Relaxed structures: amorphous Co59B26Y15

A learned potential made each cell by melting and quenching, and DFT then relaxed it at 0 K.

A cell of the glass, with its volume free (26 B, 59 Co and 15 Y atoms), relaxed in r2SCAN:
100
Lattice="10.6345 0 0 0 10.6345 0 0 0 10.6345" pbc="T T T"
Co 5.421 1.344 0.109
Co 7.931 1.565 0.059
Co 4.596 3.708 0.058
Y 8.507 7.533 0.085
Y 1.645 0.65 0.343
B 6.505 3.073 0.266
Co 10.103 2.613 0.423
Co 6.512 5.136 0.391
B 0.478 4.408 0.501
Co 9.539 10.526 0.672
Co 2.296 3.638 0.824
Co 0.546 8.347 0.912
B 5.304 10.037 0.882
B 3.835 2.237 1.162
Co 7.294 9.975 1.193
Co 8.08 3.583 1.332
Y 3.371 8.17 1.446
Co 9.63 5.227 1.496
Co 1.278 6.035 1.599
Co 5.963 6.878 1.795
Co 3.964 0.372 1.898
B 10.183 7.051 2.171
Co 9.511 1.577 2.475
Co 0.499 3.451 2.469
B 7.228 8.31 2.46
Co 0.438 10.186 2.505
Co 2.463 2.129 2.609
Y 6.497 1.799 2.727
Co 9.161 8.758 2.651
Co 8.189 6.514 2.845
Co 5.552 9.357 2.848
Y 3.601 4.789 2.86
Co 6.524 4.783 2.861
B 2.348 0.137 2.994
B 7.473 9.893 3.268
Co 8.784 3.946 3.44
Co 0.881 7.972 3.364
B 3.694 9.766 3.505
Co 5.35 6.742 4.045
Co 0.838 1.117 4.129
Co 3.072 7.65 4.056
Co 9.043 0.033 4.205
B 10.226 2.819 4.243
Y 0.155 5.635 4.404
B 0.086 9.485 4.389
B 7.186 3.748 4.617
Co 7.035 8.318 4.605
Co 1.655 3.249 4.666
Co 2.081 9.691 4.708
Y 3.908 1.35 4.936
Co 6.593 0.179 4.991
Co 7.341 5.842 5.029
Co 9.344 8.179 5.106
Co 4.667 9.075 5.093
Co 8.4 2.103 5.159
Co 5.35 4.257 5.229
B 6.353 2.408 5.439
B 8.694 4.326 5.413
B 10.358 1.753 5.672
Co 0.097 10.522 6.093
Y 3.39 6.227 6.341
B 7.855 7.435 6.256
Co 10.235 3.611 6.367
B 1.517 4.185 6.363
Co 8.364 10.131 6.397
B 2.136 0.005 6.494
Co 3.459 3.559 6.478
Co 1.526 1.894 6.589
Co 7.456 3.73 6.787
Co 9.045 5.862 6.776
Y 0.84 8.033 6.872
B 5.498 3.15 6.968
Co 6.664 1.362 7.105
Co 3.353 9.155 7.251
Y 6.048 9.198 7.546
Co 0.702 5.534 7.557
Co 8.772 8.065 7.807
B 9.758 9.768 7.76
Y 6.383 5.964 7.989
Y 9.337 1.574 8.123
Y 4.024 1.278 8.288
Co 1.316 10.534 8.279
Co 4.288 4.335 8.474
B 9.806 6.613 8.472
B 2.053 6.448 8.811
Co 6.346 2.928 8.908
Y 1.565 3.521 8.874
Co 3.937 7.38 8.955
B 6.694 0.903 9.065
Co 8.11 10.015 9.271
Y 8.844 4.366 9.363
Co 2.07 8.678 9.42
Co 10.417 9.252 9.53
Co 0.353 6.035 9.927
Co 4.071 9.798 9.906
B 6.197 10.163 10.045
Co 3.049 5.58 10.391
B 4.888 6.211 10.462
B 1.788 7.088 10.524
Co 5.827 8.096 10.455

A cell of the glass, with its volume free (26 B, 59 Co and 15 Y atoms), relaxed in r2SCAN:
100
Lattice="10.6035 0 0 0 10.6035 0 0 0 10.6035" pbc="T T T"
B 10.072 4.002 0.045
B 3.96 9.075 0.033
Co 6.13 10.251 0.013
Co 5.866 7.798 0.238
Co 0.113 10.506 0.312
Y 0.962 7.521 0.44
Co 10.568 2.265 0.949
Y 8.497 8.52 1.137
Y 4.866 5.447 1.219
Y 7.775 3.402 1.281
Co 2.506 10.089 1.289
Co 9.38 5.491 1.395
Y 1.688 4.257 1.507
Co 3.432 7.76 1.544
B 9.268 1.046 1.612
B 1.674 1.384 1.751
Y 4.471 1.764 1.813
B 7.437 6.159 1.809
Co 5.105 9.418 1.856
Co 6.347 7.606 2.735
B 0.677 2.18 2.908
B 10.575 5.75 2.94
B 2.026 8.295 2.872
Y 7.29 0.264 3.005
Co 9.307 2.334 3.233
Y 0.248 10.222 3.222
B 9.491 4.425 3.312
Co 1.978 6.336 3.348
Co 3.431 9.762 3.393
Co 2.464 1.625 3.608
Co 8.475 6.298 3.586
Co 0.066 7.592 3.662
Co 6.561 2.527 3.86
Co 4.094 7.429 3.87
B 5.383 9.149 3.933
Co 0.806 3.805 3.977
Co 3.089 4.14 4.054
Co 8.422 8.594 4.233
B 4.386 2.666 4.333
Y 5.96 4.948 4.319
Co 4.791 0.701 4.575
Co 2.043 8.638 4.938
Co 8.631 3.746 5.043
B 2.792 0.16 5.077
Co 10.328 5.507 5.081
Co 6.4 7.592 5.095
Co 2.919 6.051 5.432
B 9.455 7.297 5.366
Co 6.592 9.855 5.418
B 8.655 10.221 5.432
Y 0.129 1.795 5.645
B 5.594 2.419 5.583
B 0.837 7.178 5.563
Co 7.754 1.559 5.718
Co 4.294 8.978 5.746
Co 2.964 2.077 5.938
B 1.849 4.104 5.908
Co 10.466 8.997 5.878
Co 4.282 3.938 6.157
B 1.195 5.778 6.562
Co 4.905 6.703 6.651
Co 8.178 8.45 6.692
Co 1.692 10.288 6.712
B 7.552 10.552 6.938
B 8.652 3.047 6.991
Y 7.962 5.675 6.966
B 6.028 8.644 7.007
Co 6.55 3.292 7.078
Co 0.009 4.211 7.208
Co 10.33 6.904 7.298
Co 9.431 10.492 7.326
Y 5.034 0.589 7.403
B 1.813 3.1 7.378
B 5.372 4.865 7.48
Co 2.684 5.011 7.628
Y 2.491 7.838 7.733
Co 2.4 1.343 8.148
Co 7.842 1.543 8.168
B 1.003 5.736 8.437
Co 0.143 9.09 8.525
Co 6.739 7.473 8.576
Co 4.834 8.768 8.791
Co 7.424 9.713 8.783
Y 10.473 1.697 8.869
Co 8.593 3.7 8.962
Co 4.91 6.116 8.975
Co 8.981 7.763 9.055
Y 3.962 3.272 9.187
Co 6.428 4.308 9.258
Co 1.22 3.913 9.444
Co 9.903 5.592 9.484
B 9.282 9.936 9.519
Co 2.099 10.041 9.452
Co 6.361 1.929 9.882
Co 2.678 5.81 9.902
Co 4.114 0.411 10.016
B 3.825 7.408 10.151
Co 7.551 6.114 10.316
Co 2.117 1.613 10.493
Co 8.322 0.698 10.581

A cell of the glass, with its volume free (26 B, 59 Co and 15 Y atoms), relaxed in r2SCAN:
100
Lattice="10.6591 0 0 0 10.6591 0 0 0 10.6591" pbc="T T T"
Co 0.963 10.483 0.086
Co 4.767 4.448 0.379
Co 8.938 5.213 0.358
B 7.193 9.517 0.572
Co 8.826 0.205 0.672
Y 6.605 6.985 0.678
Y 7.348 3.01 0.755
Co 4.519 1.769 0.909
Co 2.773 5.963 0.872
Y 3.845 9.577 0.938
Y 0.052 2.305 0.979
B 2.372 1.173 1.353
Co 1.208 8.007 1.448
Co 9.651 6.958 1.637
Co 2.847 3.274 1.651
B 10.342 9.794 1.652
Co 0.709 5.198 1.822
Co 8.438 8.897 2.059
Co 4.503 5.358 2.469
Co 1.256 10.567 2.532
Y 6.451 0.307 2.64
Co 5.258 3.134 2.593
Co 9.014 4.688 2.723
B 2.555 4.971 2.717
B 4.758 7.266 2.797
B 2.313 8.961 2.929
Co 9.417 0.301 3.105
Co 6.891 5.75 3.137
Co 2.785 7.035 3.053
Co 6.462 8.108 3.2
B 7.099 3.761 3.456
B 10.38 6.258 3.454
Co 10.53 8.626 3.515
Co 8.321 2.294 3.742
Co 8.633 7.138 3.747
Y 3.315 1.227 3.867
Co 4.213 8.921 3.854
Co 1.187 5.14 4.138
B 5.594 4.479 4.155
Y 0.228 2.645 4.375
Co 3.539 4.194 4.359
Co 8.123 9.477 4.516
B 0.343 10.64 4.459
Co 5.126 6.375 4.655
Co 1.829 9.413 4.692
Co 6.064 2.528 4.833
B 6.086 9.114 4.813
B 7.511 0.922 4.938
Co 5.458 0.23 5.235
Co 10.548 6.824 5.443
B 3.544 9.802 5.461
Co 9.394 0.663 5.577
Y 8.418 4.957 5.571
B 8.884 7.883 5.601
B 2.04 4.105 5.676
Co 6.968 7.549 5.66
Y 2.731 6.744 5.882
B 0.545 4.933 6.018
Co 10.355 9.236 6.051
Co 3.148 2.663 6.339
Co 1.119 0.655 6.452
Co 7.908 2.266 6.486
Co 4.835 8.817 6.49
B 5.307 6.967 6.579
Co 3.661 0.43 6.914
Y 5.134 4.487 6.946
Co 0.854 3.198 6.99
Co 2.218 9.152 6.983
Co 5.55 1.863 7.094
B 9.928 1.928 7.083
B 0.696 7.815 7.143
Y 7.251 10.05 7.167
B 9.859 0.24 7.573
Co 0.646 5.911 7.647
B 2.133 1.834 7.9
B 4.505 7.631 8.086
B 3.817 2.132 8.201
Co 6.473 7.147 8.158
Co 7.215 3.379 8.277
Y 9.138 7.159 8.319
B 4 9.368 8.265
Co 0.213 9.451 8.401
Co 0.421 1.407 8.782
B 6.616 1.567 8.757
Y 9.715 3.915 8.773
Co 2.335 10.558 8.793
Co 8.555 1.281 8.948
Co 4.701 0.478 9.078
Y 2.362 4.226 9.304
Co 6.904 5.173 9.429
Co 4.643 6.044 9.37
Y 2.174 7.696 9.368
Co 5.699 8.958 9.407
Co 5.16 2.839 9.489
Co 8.17 9.383 9.549
B 9.879 10.645 9.649
Co 2.711 1.662 10.1
Co 6.511 0.47 10.41
Co 0.279 6.14 10.442
Co 10.072 8.611 10.653

A cell of the glass, with its volume free (26 B, 59 Co and 15 Y atoms), relaxed in r2SCAN:
100
Lattice="10.6507 0 0 0 10.6507 0 0 0 10.6507" pbc="T T T"
B 3.831 0.18 0.026
Co 8.151 3.617 0.013
Co 7.11 8.855 0.213
B 6.277 2.594 0.267
Co 2.774 2.196 0.541
B 0.822 3.053 0.544
Y 2.79 8.34 0.641
Y 7.358 6.045 0.845
B 5.419 7.935 0.77
B 4.914 4.856 0.905
B 3.277 5.504 1.09
Y 9.783 8.287 1.127
Co 9.713 2.14 1.206
Co 10.01 4.768 1.168
Co 5.053 9.835 1.398
Co 7.422 1.704 1.58
Co 1.627 4.508 1.632
B 7.392 10.314 1.625
B 9.065 0.279 1.745
Co 4.897 1.6 1.72
Co 2.612 0.186 1.779
Co 6.29 3.808 1.909
B 8.39 3.563 2.102
Co 3.793 3.727 2.226
Co 1.25 2.263 2.386
Co 6.72 8.52 2.444
Co 2.135 6.461 2.596
Co 0.154 0.281 2.671
B 3.13 1.846 2.8
Y 4.931 6.343 3.112
Co 10.107 3.587 3.249
B 6.416 2.354 3.316
Co 0.116 5.836 3.283
Co 8.611 9.728 3.333
Co 6.456 0.327 3.372
Co 8.76 1.565 3.56
Y 4.019 9.494 3.794
Co 7.815 3.905 4.067
Y 8.33 6.726 4.071
Co 2.08 0.874 4.233
B 0.196 1.83 4.166
Co 4.542 1.825 4.154
Y 0.732 8.754 4.179
Co 5.436 3.945 4.38
Y 2.099 3.958 4.561
Co 2.624 6.964 4.713
Co 6.659 8.952 4.771
B 7.761 0.066 4.927
B 9.75 4.6 4.911
Co 9.983 0.189 5.071
Co 7.06 1.959 5.265
B 3.573 0.798 5.569
Co 9.504 2.73 5.594
Co 10.637 6.236 5.587
Co 6.415 5.548 5.81
Co 8.763 8.962 5.794
Co 5.529 0.102 5.873
Co 4.078 5.573 5.989
Co 4.967 7.79 6.093
B 7.048 7.578 6.15
Co 3.053 9.494 6.293
B 2.927 7.518 6.544
Co 8.56 4.853 6.6
Y 1.313 1.308 6.818
B 7.799 2.999 6.969
Co 0.307 4.089 6.955
Co 1.795 5.994 6.979
Y 5.098 2.988 7.054
B 3.87 0.5 7.214
Co 8.764 7.246 7.289
Co 6.674 9.103 7.406
Y 8.529 0.541 7.461
B 10.293 5.939 7.514
B 4.669 9.402 7.529
Co 2.491 3.9 7.691
Y 0.647 8.512 7.692
Co 9.399 3.181 8.334
Co 3.86 5.547 8.296
Co 5.495 0.487 8.352
B 7.508 4.115 8.369
Co 3.424 7.837 8.393
Y 6.345 6.675 8.456
Co 3.046 10.105 8.796
Co 3.297 1.705 8.965
Co 7.145 2.219 9.015
Co 8.961 5.566 9.087
Co 8.638 8.646 9.14
Co 1.163 2.87 9.182
B 6.951 9.969 9.196
B 5.112 2.164 9.674
Y 1.184 5.61 9.739
Co 5.065 9.095 9.666
Co 5.894 4.231 9.814
B 9.066 1.944 9.853
Co 3.595 4.006 10.071
B 10.12 3.413 10.196
Co 8.485 0.188 10.447
Y 0.719 0.413 10.377
Co 4.506 6.448 10.501
Co 6.106 0.566 10.594
